Relaxed structures from a DFT study of the reaction Si-CH3 + H2O → Si-OH + CH4 of one molecule with one Si-CH3 bond in organosilicate glass (SiCOH) with one methyl group to three Si (modelled as Si30C10O55H30)

They can include metastable forms, forms that only their symmetry keeps from distorting, and reference structures, such as a clean host or a free molecule. Many lattices were held, and may come from another functional. Learned potentials proposed many of the starting structures, and made any amorphous part.

A cell of the film with the gas or its products, at a minimum along the reaction's path (10 C, 32 H, 56 O and 30 Si atoms), relaxed in r2SCAN+rVV10:
128
Lattice="11.9512 -0.0943 0.067 -0.0942 12.1278 0.0674 0.0664 0.0679 11.9111" pbc="T T T"
O 9.56 1.382 0.113
Si 2.799 2.408 0.147
O 2.72 5.937 0.082
O 2.987 10.745 0.337
Si 9.521 11.888 0.305
Si 8.368 5.447 0.38
C 7.859 11.142 0.511
O 8.631 3.848 0.581
O 9.761 6.206 0.751
H 7.93 10.083 0.781
O 3.484 1.145 0.9
H 6.34 6.107 0.909
O 1.756 3.108 1.14
O 7.216 6.09 1.322
O 0.402 6.798 1.251
H 7.281 11.661 1.281
O 11.429 4.288 1.361
Si 2.725 11.861 1.479
O 10.479 11.607 1.605
O 1.119 12.097 1.564
Si 11.03 5.818 1.681
Si 0.426 3.302 2.005
O 11.528 1.853 2.134
Si 11.776 0.272 2.261
H 4.556 2.233 2.943
H 9.845 8.632 3.001
H 6.53 4.354 3.091
H 4.38 10.912 3.05
C 3.326 11.204 3.083
H 8.175 3.691 3.217
O 10.622 5.945 3.242
H 2.741 10.296 3.28
H 8.738 11.026 3.314
H 5.306 0.715 3.446
H 6.258 2.196 3.409
H 11.572 8.5 3.373
O 0.874 3.765 3.475
H 10.768 10.06 3.49
C 5.272 1.787 3.64
C 7.45 4.367 3.675
H 7.85 5.38 3.664
C 10.639 8.995 3.663
O 11.845 -0.064 3.838
H 8.281 0.475 3.835
H 5.512 6.335 3.82
H 3.166 11.886 3.922
H 7.134 11.186 4.039
C 8.174 11.525 4.104
O 2.816 5.121 4.611
H 7.252 4.06 4.7
Si 1.356 4.472 4.838
Si 10.661 5.732 4.854
C 5.263 6.513 4.869
H 4.758 7.482 4.933
O 10.89 2.059 5.162
O 0.265 5.608 5.223
Si 11.505 0.564 5.289
O 9.827 4.431 5.334
Si 4.87 2.154 5.388
H 6.203 6.581 5.426
Si 10.253 8.642 5.422
Si 4.162 5.211 5.537
O 4.873 3.758 5.641
O 10.01 7.028 5.572
O 3.406 1.565 5.826
Si 8.824 11.141 5.787
O 8.438 2.256 6.005
Si 9.883 2.981 6.035
O 1.462 3.368 6.019
O 8.961 9.514 5.962
O 0.922 0.756 6.076
O 10.322 11.744 6.057
H 4.354 9.295 6.3
O 5.958 1.44 6.358
O 11.52 9.041 6.356
Si 1.982 1.91 6.499
Si 7.469 1.305 6.903
O 7.843 11.872 6.874
O 3.686 5.577 7.041
H 4.213 10.863 7.102
C 4.4 9.796 7.272
O 10.391 3.096 7.566
H 5.416 9.688 7.663
Si 0.045 9.219 7.818
O 1.654 9.329 7.801
H 5.721 6.714 7.917
H 7.492 6.637 8.012
O 2.109 1.93 8.109
O 1.302 5.985 8.097
Si 2.897 6.03 8.348
O 7.549 1.821 8.42
Si 3.141 9.12 8.419
C 6.573 6.776 8.594
O 11.339 10.388 8.65
O 11.514 7.806 8.693
O 3.344 7.534 8.75
H 5.142 0.537 8.972
Si 10.734 3.69 9.028
O 10.802 5.307 8.971
H 6.604 7.784 9.021
Si 0.072 6.441 9.058
H 4.176 1.995 9.177
O 6.372 4.024 9.347
O 0.209 0.681 9.438
Si 1.175 1.961 9.43
O 0.251 3.283 9.425
C 5.018 1.436 9.584
Si 6.566 2.414 9.581
O 3.267 5.036 9.571
Si 6.546 5.533 9.937
O 3.214 9.879 9.853
Si 11.622 11.227 9.998
O 9.633 3.242 10.099
H 4.773 1.106 10.597
O 0.606 6.488 10.585
O 2.111 1.951 10.734
O 7.948 5.709 10.753
O 0.844 10.611 10.783
O 10.289 11.318 10.895
O 7.367 2.229 10.985
O 5.322 5.767 11.049
Si 3.821 5.129 11.091
Si 2.262 9.943 11.155
Si 8.851 2.713 11.412
H 7.372 11.283 11.48
O 3.95 3.621 11.683
O 1.977 8.471 11.748
Si 1.463 6.956 11.872

A cell of the film after the reaction, with the volatile product taken out (9 C, 28 H, 56 O and 30 Si atoms), relaxed in r2SCAN+rVV10:
123
Lattice="11.9512 -0.0943 0.067 -0.0942 12.1278 0.0674 0.0664 0.0679 11.9111" pbc="T T T"
Si 2.793 2.42 0.135
Si 9.558 11.819 0.256
O 3.003 10.682 0.367
Si 8.399 5.279 0.53
O 8.759 3.693 0.568
C 7.874 11.158 0.552
O 3.514 1.118 0.777
O 9.758 6.119 0.829
H 7.908 10.114 0.88
O 0.385 6.872 1.198
O 1.869 3.083 1.265
H 6.397 5.768 1.337
H 7.338 11.742 1.305
O 11.56 4.316 1.419
O 10.547 11.586 1.542
Si 2.798 11.858 1.461
O 1.199 12.076 1.638
O 7.298 5.656 1.667
Si 11.086 5.83 1.704
O 11.575 1.843 2.079
Si 0.495 3.281 2.063
Si 11.814 0.26 2.237
H 9.761 8.612 3.019
H 4.643 11.197 2.953
C 3.559 11.323 3.04
H 4.269 2.7 3.08
H 5.312 1.277 3.178
O 10.719 5.998 3.266
H 3.132 10.348 3.299
H 8.639 10.984 3.314
H 11.498 8.551 3.353
H 5.986 2.881 3.469
H 10.635 10.075 3.495
C 5.104 2.248 3.628
O 0.885 3.679 3.571
C 10.552 9.005 3.666
O 11.796 -0.064 3.817
H 8.117 0.407 3.84
H 5.783 5.647 3.848
H 3.346 12.007 3.866
H 7.037 11.071 4.058
C 8.062 11.458 4.11
H 4.989 7.133 4.393
O 2.769 5.078 4.741
C 5.401 6.176 4.727
Si 1.314 4.402 4.945
Si 10.621 5.715 4.857
O 10.825 2.062 5.114
O 9.682 4.428 5.177
Si 11.432 0.563 5.259
O 0.177 5.492 5.325
Si 4.758 2.181 5.433
H 6.259 6.382 5.376
Si 10.217 8.635 5.432
Si 4.147 5.185 5.62
O 9.994 7.016 5.591
O 3.327 1.473 5.801
Si 8.755 11.115 5.786
O 8.337 2.245 5.876
Si 9.771 2.993 5.923
O 4.707 3.705 5.998
O 8.926 9.495 5.998
O 10.244 11.743 6.012
O 0.827 0.724 6.081
O 1.432 3.309 6.133
O 5.893 1.339 6.224
O 11.509 9.049 6.329
H 4.502 9.076 6.379
Si 1.929 1.819 6.534
Si 7.394 1.305 6.817
H 4.294 10.741 6.947
O 7.799 11.879 6.874
O 3.765 5.878 7.03
C 4.477 9.71 7.271
O 10.262 3.164 7.453
O 1.7 9.325 7.717
H 5.465 9.673 7.739
Si 0.088 9.239 7.772
H 5.828 6.792 8.036
O 2.084 1.758 8.143
O 1.338 6.037 8.065
H 7.593 6.691 8.187
O 7.457 1.917 8.296
Si 2.925 6.127 8.364
Si 3.159 9.159 8.418
O 11.433 10.432 8.602
C 6.659 6.835 8.742
O 11.548 7.849 8.68
O 10.803 5.342 8.847
H 5.094 0.61 8.948
Si 10.708 3.726 8.897
O 3.312 7.604 8.899
Si 0.077 6.46 9.003
H 4.161 2.085 9.184
O 0.237 3.298 9.224
H 6.689 7.836 9.184
Si 1.107 1.957 9.422
O 6.395 4.076 9.426
O 0.076 0.73 9.53
O 3.298 5.06 9.524
C 4.999 1.505 9.573
Si 6.564 2.455 9.55
O 3.193 10.011 9.802
O 9.655 3.274 10.016
Si 11.61 11.22 9.996
Si 6.55 5.569 10.061
O 0.556 6.45 10.549
H 4.761 1.167 10.584
O 1.987 2.05 10.762
O 0.858 10.688 10.807
O 7.437 2.17 10.897
O 10.254 11.146 10.862
O 7.892 5.704 10.972
Si 3.797 5.143 11.068
O 5.28 5.803 11.103
Si 2.266 9.974 11.126
Si 8.929 2.642 11.314
H 7.366 11.27 11.532
O 3.93 3.628 11.635
O 1.964 8.467 11.611
O 9.734 1.364 11.845
Si 1.431 6.968 11.806
O 2.73 5.992 11.957

A cell of the film after the reaction, with the volatile product taken out (9 C, 28 H, 56 O and 30 Si atoms), relaxed in r2SCAN+rVV10:
123
Lattice="11.9512 -0.0943 0.067 -0.0942 12.1278 0.0674 0.0664 0.0679 11.9111" pbc="T T T"
O 2.641 5.999 0.077
Si 2.77 2.493 0.169
Si 9.541 11.895 0.288
O 2.984 10.758 0.406
O 8.743 3.767 0.602
Si 8.379 5.351 0.566
C 7.856 11.235 0.584
O 3.493 1.194 0.815
O 9.736 6.195 0.863
H 7.889 10.191 0.912
O 0.364 6.945 1.233
O 1.842 3.157 1.295
H 7.322 11.819 1.338
H 6.377 5.844 1.38
O 11.535 4.39 1.457
Si 2.775 11.934 1.498
O 1.27 0.025 1.603
O 10.525 11.661 1.577
O 7.278 5.721 1.707
Si 11.064 5.905 1.739
O 11.551 1.918 2.118
Si 0.472 3.356 2.098
Si 11.791 0.335 2.272
H 4.613 11.266 2.995
H 4.256 2.753 3.102
H 9.742 8.689 3.054
C 3.531 11.401 3.081
H 5.315 1.343 3.216
O 10.697 6.077 3.301
H 3.095 10.43 3.344
H 8.65 11.092 3.346
H 11.48 8.622 3.381
H 5.97 2.958 3.491
H 10.624 10.15 3.522
O 0.868 3.755 3.604
C 5.096 2.316 3.655
C 10.537 9.081 3.697
O 11.775 0.009 3.852
H 8.085 0.492 3.886
H 5.785 5.752 3.896
H 3.321 12.09 3.902
H 7.041 11.129 4.079
C 8.055 11.541 4.143
H 4.935 7.221 4.404
O 2.753 5.156 4.766
C 5.372 6.282 4.76
Si 10.605 5.795 4.892
Si 1.298 4.482 4.976
O 10.81 2.143 5.144
O 9.668 4.508 5.215
Si 11.418 0.644 5.292
O 0.162 5.574 5.355
H 6.212 6.525 5.42
Si 4.749 2.265 5.461
Si 10.206 8.715 5.464
Si 4.13 5.27 5.647
O 9.981 7.097 5.627
O 3.316 1.564 5.834
Si 8.743 11.197 5.821
O 8.324 2.324 5.912
Si 9.758 3.071 5.957
O 4.706 3.794 6.013
O 8.915 9.577 6.03
O 0.817 0.808 6.107
O 10.231 11.828 6.054
O 1.417 3.394 6.168
O 5.88 1.424 6.26
O 11.5 9.13 6.358
H 4.488 9.151 6.418
Si 1.915 1.904 6.565
Si 7.38 1.384 6.852
O 7.782 11.957 6.908
H 4.276 10.816 6.985
O 3.742 5.948 7.062
C 4.46 9.785 7.31
O 10.25 3.237 7.487
Si 0.071 9.314 7.805
O 1.684 9.398 7.76
H 5.448 9.75 7.78
O 1.319 6.114 8.101
H 5.813 6.856 8.065
O 2.067 1.837 8.174
H 7.578 6.765 8.227
O 7.443 1.992 8.333
Si 2.905 6.199 8.397
Si 3.144 9.232 8.457
O 11.413 10.505 8.635
O 11.524 7.922 8.705
C 6.639 6.905 8.776
Si 10.691 3.801 8.932
O 10.783 5.417 8.882
O 3.297 7.675 8.932
H 5.089 0.668 8.995
Si 0.056 6.537 9.035
H 4.146 2.14 9.212
H 6.659 7.906 9.217
O 0.22 3.375 9.262
Si 1.089 2.032 9.455
O 6.372 4.147 9.462
O 0.056 0.805 9.558
C 4.986 1.569 9.61
Si 6.546 2.526 9.586
O 3.278 5.132 9.556
O 3.181 10.08 9.842
O 9.636 3.349 10.048
Si 11.594 11.295 10.027
Si 6.528 5.639 10.096
H 4.745 1.24 10.624
O 0.532 6.533 10.582
O 1.97 2.119 10.794
O 0.844 10.765 10.836
O 7.42 2.245 10.933
O 10.239 11.22 10.896
O 7.87 5.776 11.009
Si 3.774 5.217 11.101
O 5.258 5.876 11.138
Si 2.249 10.049 11.162
Si 8.912 2.716 11.347
O 1.944 8.544 11.65
H 7.345 11.348 11.566
O 3.908 3.702 11.67
Si 1.409 7.044 11.84
O 9.719 1.438 11.876

A cell of the film after the gas was taken out (10 C, 30 H, 55 O and 30 Si atoms), relaxed in r2SCAN+rVV10:
125
Lattice="11.9512 -0.0943 0.067 -0.0942 12.1278 0.0674 0.0664 0.0679 11.9111" pbc="T T T"
Si 2.86 2.315 0.233
O 2.713 5.81 0.162
Si 9.634 11.677 0.331
O 3.082 10.585 0.444
O 8.871 3.543 0.648
C 7.953 11.002 0.618
Si 8.477 5.128 0.658
O 3.579 1.009 0.869
O 9.849 6.005 0.859
H 7.994 9.958 0.945
O 0.451 6.788 1.307
O 1.937 2.963 1.373
H 7.41 11.582 1.369
O 11.647 4.224 1.506
Si 2.852 11.751 1.543
O 10.606 11.469 1.633
O 1.251 11.974 1.701
Si 11.151 5.733 1.774
H 6.379 4.895 1.875
C 7.308 5.456 2.033
O 11.623 1.741 2.146
H 7.054 6.519 2.091
Si 0.556 3.173 2.152
Si 11.871 0.16 2.313
H 7.738 5.151 2.993
H 4.399 2.49 3.096
H 9.86 8.541 3.09
H 4.651 11.031 3.07
C 3.572 11.197 3.136
H 5.412 1.053 3.285
O 10.736 5.897 3.329
H 11.588 8.438 3.45
H 3.104 10.238 3.387
H 8.746 10.907 3.384
H 6.108 2.657 3.523
H 10.757 9.979 3.595
C 5.21 2.047 3.685
O 0.928 3.554 3.669
C 10.648 8.909 3.754
H 8.207 0.323 3.91
H 5.555 5.896 3.856
H 3.368 11.889 3.958
O 11.77 11.98 3.965
H 7.131 10.982 4.105
C 8.154 11.373 4.174
O 2.795 4.994 4.816
H 4.881 7.245 4.769
Si 10.653 5.617 4.921
C 5.327 6.25 4.863
Si 1.35 4.305 5.029
O 10.871 1.97 5.195
O 9.711 4.33 5.235
Si 11.496 0.478 5.339
O 0.206 5.395 5.391
H 6.27 6.344 5.412
Si 4.834 2.085 5.484
Si 10.282 8.534 5.513
Si 4.17 5.106 5.697
O 10.026 6.917 5.656
O 3.387 1.427 5.878
O 4.826 3.641 5.946
Si 8.826 11.026 5.858
O 8.386 2.155 5.973
Si 9.819 2.904 6.002
O 8.994 9.405 6.067
O 10.316 11.65 6.096
O 0.893 0.649 6.158
O 1.477 3.236 6.237
O 5.943 1.26 6.33
H 4.534 8.94 6.444
O 11.573 8.922 6.422
Si 1.988 1.746 6.622
Si 7.448 1.205 6.909
O 7.856 11.78 6.938
H 4.364 10.593 7.055
O 3.777 5.659 7.16
C 4.535 9.552 7.351
O 10.325 3.102 7.521
O 1.761 9.177 7.826
H 5.529 9.487 7.802
Si 0.147 9.12 7.867
H 5.944 6.644 8.113
O 2.147 1.668 8.23
O 1.351 5.936 8.164
H 7.708 6.507 8.277
O 7.519 1.79 8.399
Si 2.937 5.972 8.476
Si 3.227 9.002 8.511
O 11.513 10.338 8.67
C 6.774 6.683 8.823
O 11.573 7.751 8.788
Si 10.758 3.623 8.985
O 10.833 5.241 8.988
O 3.372 7.445 8.986
H 5.154 0.477 9.055
Si 0.106 6.365 9.121
H 6.822 7.693 9.243
H 4.223 1.955 9.28
O 0.287 3.193 9.307
Si 1.171 1.862 9.514
O 6.452 3.946 9.534
O 0.152 0.625 9.627
O 3.264 4.906 9.648
C 5.059 1.376 9.674
Si 6.623 2.327 9.654
O 3.291 9.859 9.891
O 9.697 3.126 10.074
Si 11.698 11.108 10.073
Si 6.604 5.445 10.164
H 4.818 1.044 10.687
O 0.613 6.369 10.657
O 2.052 1.964 10.853
O 0.957 10.572 10.863
O 10.351 11.001 10.949
O 7.495 2.036 11
O 7.909 5.567 11.126
O 5.293 5.719 11.126
Si 3.834 5.031 11.167
Si 2.356 9.857 11.209
Si 8.998 2.499 11.388
H 7.446 11.109 11.597
O 2.047 8.363 11.722
O 4.003 3.524 11.752
O 9.806 1.215 11.9
Si 1.497 6.87 11.914

A cell of the film with the gas or its products, at a minimum along the reaction's path (10 C, 32 H, 56 O and 30 Si atoms), relaxed in r2SCAN+rVV10:
128
Lattice="11.9381 -0.1924 -0.2767 -0.1928 12.2302 -0.2485 -0.2786 -0.251 11.684" pbc="T T T"
Si 3.6 7.688 -0.199
C 9.128 9.796 -0.239
O 5.787 3.113 -0.013
O 3.299 4.095 0.014
O 3.071 9.21 -0.005
O 2.45 6.612 0.132
O 1.304 11.143 0.073
Si 7.4 10.227 0.196
H 0.215 1.625 0.281
Si 4.231 2.803 0.32
O 0.749 4.648 0.29
H 9.762 9.908 0.643
Si 2.246 5.109 0.738
O 10.237 5.14 0.7
O 4.873 7.387 0.736
O 7.651 4.736 0.888
O 7.321 11.672 0.966
O 6.813 9.123 1.238
C 0.656 1.48 1.27
H 1.558 2.093 1.329
Si 0.868 11.963 1.398
H -0.126 8.134 1.544
H 9.432 2.193 1.586
Si 9.06 4.629 1.692
O 11.537 10.977 1.779
O 4.135 2.519 1.938
Si 5.8 8.04 1.866
H -0.042 1.869 2.018
H 1.483 8.579 2.132
C 9.406 2.96 2.368
C 0.438 8.44 2.432
O 2.062 11.903 2.528
Si 6.818 -0.116 2.596
O 6.446 1.446 2.556
C 2.517 5.134 2.554
O 6.638 6.866 2.562
O 5.245 11.29 2.607
H 3.583 5.29 2.754
H 10.371 2.976 2.884
O 8.949 5.687 2.949
Si 11.681 9.781 2.884
H 2.208 4.201 3.031
H 1.949 5.944 3.014
O 4.848 8.718 2.99
Si 5.215 2.334 3.114
H 8.637 2.668 3.089
H 0.403 7.613 3.15
O 10.186 9.529 3.445
O 5.857 3.747 3.582
O 7.611 11.836 3.611
O 11.704 5.152 3.723
H 10.823 5.553 3.671
Si 7.749 6.52 3.662
Si 4.843 10.16 3.704
Si 2.088 11.393 4.073
O 8.353 7.852 4.317
O 3.383 10.447 4.302
O 0.728 10.557 4.348
O 4.539 1.661 4.423
Si 9.414 8.984 4.741
H 0.174 5.695 4.805
O 7.057 5.679 4.857
O 5.976 10.198 4.877
Si 7.325 11.104 5.029
Si 6.234 4.311 5.051
O 2.41 0.423 5.343
O 8.596 10.201 5.418
H 9.852 5.198 5.564
Si 3.709 1.286 5.763
O 7.199 3.222 5.815
O 10.482 8.385 5.779
O 4.849 4.59 5.857
O 7.275 -0.051 6.456
O 0.602 6.981 6.493
O 3.26 2.621 6.562
C 9.912 5.656 6.554
O 4.655 0.386 6.721
Si 10.983 7.14 6.673
Si 3.699 4.134 6.917
O 2.37 5.062 6.884
H 8.897 5.909 6.878
H 10.289 4.886 7.239
H 7.456 8.963 7.24
Si 7.407 3.082 7.427
Si 1.826 6.485 7.448
O 3.093 7.508 7.444
Si 6.087 0.388 7.472
O 6.417 1.9 7.955
O 8.888 2.797 8.021
O 6.957 4.526 7.99
O 5.532 6.663 8.239
O 11.012 7.639 8.223
H 8.521 9.981 8.22
C 7.654 9.316 8.256
O 4.358 4.284 8.402
O 4.845 9.207 8.442
H 2.187 9.693 8.415
Si 4.309 7.7 8.506
O 5.864 11.614 8.48
Si 5.698 5.144 8.777
H 7.927 8.437 8.85
H 1.24 11.096 8.9
O 1.202 6.42 8.957
Si 6.129 10.074 8.953
C 2.062 10.436 9.206
H 2.972 11.037 9.245
H 10.411 0.484 9.482
H 8.66 0.234 9.617
Si 9.166 2.605 9.642
Si 0.005 7.264 9.705
O 3.754 7.282 9.95
C 9.502 0.832 9.984
H 3.674 1.309 9.952
O 10.394 3.556 10.117
O 7.812 3.064 10.421
O 6.033 5.058 10.353
O 11.093 6.084 10.368
O 0.489 8.531 10.57
O 6.147 10.058 10.578
H 9.263 10.19 10.664
Si 1.6 9.703 10.828
C 3.469 1.095 11.008
H 9.601 0.641 11.057
H 2.414 0.83 11.098
Si 10.972 4.673 11.148
H 8.92 8.508 11.101
H 4.073 0.225 11.294
Si 6.684 3.867 11.258

A cell of the film with the gas or its products, at a minimum along the reaction's path (10 C, 32 H, 56 O and 30 Si atoms), relaxed in r2SCAN+rVV10:
128
Lattice="11.9381 -0.1924 -0.2767 -0.1928 12.2302 -0.2485 -0.2786 -0.251 11.684" pbc="T T T"
Si 3.504 7.742 -0.201
C 9.07 9.797 -0.218
O 2.946 9.259 -0.068
O 5.767 3.168 0.012
O 1.228 11.218 -0.007
O 3.311 4.2 0.054
O 0.729 4.631 0.123
O 2.355 6.671 0.148
H 11.728 1.425 0.227
Si 7.364 10.291 0.234
Si 4.206 2.875 0.324
Si 2.159 5.147 0.704
O 10.28 5.169 0.689
H 9.702 9.837 0.671
O 7.695 4.752 0.84
O 4.756 7.484 0.769
H 1.413 2.097 0.993
O 7.347 11.722 1.031
O 6.734 9.188 1.248
C 0.543 1.508 1.289
Si 0.81 11.995 1.352
H 11.693 7.783 1.589
H 9.488 2.277 1.691
Si 9.083 4.707 1.69
O 11.515 10.956 1.728
O 4.101 2.548 1.931
Si 5.718 8.113 1.882
H 0.154 1.955 2.21
H 1.392 8.536 2.259
C 9.433 3.072 2.443
C 2.198 5.112 2.539
O 6.551 6.917 2.544
O 2.019 11.953 2.472
Si 6.811 -0.039 2.635
O 6.442 1.523 2.558
C 0.372 8.432 2.647
O 5.23 11.372 2.626
H 1.997 4.108 2.927
H 3.177 5.437 2.91
O 8.921 5.824 2.873
Si 11.625 9.853 2.922
H 10.385 3.097 2.988
H 1.439 5.784 2.951
O 4.794 8.803 3.024
Si 5.2 2.406 3.097
H 8.647 2.798 3.153
O 5.811 3.839 3.542
H 0.414 7.748 3.503
O 10.113 9.681 3.462
Si 7.713 6.605 3.609
Si 4.801 10.252 3.724
O 7.571 11.929 3.677
Si 2.043 11.505 4.036
O 8.265 7.969 4.251
O 3.337 10.571 4.303
O 0.671 10.704 4.349
O 4.548 1.74 4.423
Si 9.342 9.063 4.728
O 0.563 3.11 4.801
O 7.061 5.744 4.817
O 5.916 10.284 4.912
Si 6.205 4.398 5.008
Si 7.273 11.176 5.079
H 0.856 2.263 5.167
H 10.173 5.28 5.172
O 2.361 0.569 5.279
H 0.933 3.775 5.399
O 8.534 10.256 5.462
Si 3.689 1.381 5.742
O 10.426 8.419 5.719
O 7.137 3.285 5.778
O 4.823 4.698 5.818
C 10.096 5.597 6.217
O 0.66 7.166 6.444
O 7.22 0.007 6.517
O 3.247 2.718 6.548
H 9.036 5.709 6.467
Si 11 7.158 6.546
O 4.583 0.448 6.715
H 10.495 4.787 6.839
O 2.331 5.139 6.832
Si 3.686 4.24 6.886
H 7.385 9.095 7.277
Si 7.346 3.146 7.388
Si 1.826 6.586 7.407
O 3.132 7.552 7.444
Si 6.006 0.467 7.491
O 6.321 1.997 7.927
O 8.825 2.822 7.963
O 6.937 4.603 7.954
O 10.902 7.57 8.123
O 5.561 6.766 8.292
C 7.588 9.445 8.292
H 2.15 9.758 8.348
H 8.452 10.112 8.253
O 4.334 4.411 8.37
O 4.79 9.286 8.53
O 5.758 11.717 8.517
Si 4.303 7.761 8.551
Si 5.699 5.226 8.772
H 1.152 11.136 8.808
O 1.171 6.496 8.902
H 7.867 8.563 8.877
Si 6.064 10.187 9.005
C 1.982 10.498 9.135
H 2.875 11.123 9.201
H 8.696 0.233 9.426
H 10.439 0.544 9.498
Si 9.103 2.619 9.581
Si -0.075 7.297 9.622
C 9.468 0.847 9.903
H 3.643 1.461 9.911
O 3.711 7.292 9.966
O 10.305 3.595 10.063
O 6.029 5.087 10.343
O 11.05 6.116 10.314
O 7.744 3.045 10.366
O 0.369 8.604 10.459
O 6.105 10.196 10.628
Si 1.494 9.76 10.748
H 9.242 10.202 10.717
H 9.449 0.626 10.975
H 2.364 0.953 11.022
C 3.422 1.211 10.955
Si 10.932 4.696 11.074
H 8.812 8.522 11.078
H 4.012 0.324 11.215
Si 6.676 3.888 11.24

A cell of the film with the gas or its products, at a minimum along the reaction's path (10 C, 32 H, 56 O and 30 Si atoms), relaxed in r2SCAN+rVV10:
128
Lattice="11.9381 -0.1924 -0.2767 -0.1928 12.2302 -0.2485 -0.2786 -0.251 11.684" pbc="T T T"
C 9.104 9.833 -0.256
Si 3.533 7.765 -0.203
O 2.963 9.28 -0.098
O 5.796 3.206 -0.005
O 1.232 11.214 -0.034
O 3.347 4.249 0.066
O 0.759 4.657 0.126
H 0.178 1.677 0.19
O 2.383 6.707 0.189
Si 7.404 10.328 0.215
Si 4.236 2.918 0.323
H 9.745 9.852 0.628
Si 2.183 5.177 0.716
O 10.305 5.17 0.694
O 4.804 7.522 0.749
O 7.705 4.821 0.819
O 7.395 11.756 1.019
C 0.574 1.527 1.197
O 6.782 9.22 1.23
H 1.455 2.165 1.308
Si 0.825 12.014 1.311
H 11.698 7.836 1.544
H 11.765 1.686 1.638
H 9.37 2.298 1.662
Si 9.083 4.748 1.681
O 11.524 10.998 1.707
O 4.133 2.596 1.931
Si 5.767 8.145 1.868
H 1.399 8.567 2.233
C 9.397 3.092 2.416
O 2.031 11.989 2.433
O 6.47 1.56 2.527
Si 6.841 -0.001 2.611
C 2.196 5.113 2.556
O 6.601 6.962 2.55
C 0.375 8.47 2.612
O 5.261 11.406 2.591
H 10.381 3.081 2.895
H 2.041 4.091 2.916
O 8.953 5.854 2.87
Si 11.642 9.893 2.9
H 3.156 5.466 2.952
H 1.406 5.747 2.969
O 4.83 8.838 2.998
Si 5.239 2.445 3.09
H 8.65 2.847 3.176
O 5.858 3.875 3.532
H 0.4 7.775 3.459
O 10.137 9.73 3.46
Si 7.761 6.644 3.625
Si 4.827 10.289 3.691
O 7.591 11.982 3.663
Si 2.068 11.542 3.999
O 8.306 8.016 4.254
O 3.357 10.598 4.254
O 0.699 10.737 4.318
O 4.591 1.774 4.414
Si 9.366 9.123 4.73
O 7.092 5.784 4.821
O 5.933 10.333 4.888
Si 6.242 4.439 5.002
Si 7.285 11.228 5.063
O 2.397 0.598 5.237
H -0.015 4.009 5.374
O 8.549 10.316 5.451
H 10.499 2.826 5.57
Si 3.705 1.419 5.72
H 0.192 2.302 5.825
C 11.56 3.019 5.75
O 7.173 3.32 5.769
O 4.853 4.726 5.802
O 10.453 8.525 5.752
O 10.083 5.983 6.01
H 10.345 5.066 6.153
O 0.643 7.169 6.439
O 7.231 0.056 6.502
O 3.255 2.758 6.511
Si 10.996 7.221 6.511
O 4.597 0.498 6.71
O 2.376 5.199 6.814
Si 3.704 4.271 6.861
H -0.227 3.49 7.074
H 7.37 9.129 7.245
Si 7.364 3.192 7.382
Si 1.83 6.612 7.397
Si 6.02 0.51 7.483
O 3.1 7.626 7.454
O 6.353 2.033 7.929
O 8.852 2.888 7.949
O 6.948 4.645 7.943
O 10.872 7.504 8.106
H 8.451 10.127 8.226
O 5.537 6.793 8.258
C 7.581 9.467 8.263
H 2.185 9.833 8.308
O 4.35 4.419 8.351
Si 4.29 7.793 8.548
O 5.769 11.747 8.5
O 4.788 9.315 8.555
Si 5.699 5.259 8.749
H 7.857 8.574 8.835
H 1.183 11.196 8.802
O 1.17 6.488 8.888
Si 6.073 10.218 8.995
C 2.014 10.551 9.113
H 2.904 11.176 9.199
H 10.41 0.578 9.373
H 8.665 0.294 9.495
Si 9.131 2.674 9.566
Si -0.068 7.299 9.601
C 9.494 0.901 9.878
H 3.631 1.494 9.917
O 10.345 3.638 10.044
O 3.711 7.289 9.959
O 6.032 5.129 10.322
O 11.08 6.156 10.348
O 7.779 3.107 10.358
O 0.392 8.633 10.382
O 6.138 10.241 10.617
Si 1.518 9.778 10.707
H 9.274 10.25 10.686
H 9.591 0.693 10.949
C 3.426 1.255 10.967
H 8.837 8.566 11.02
H 2.364 1.018 11.055
Si 10.961 4.723 11.079
H 4.005 0.361 11.225
Si 6.693 3.942 11.22
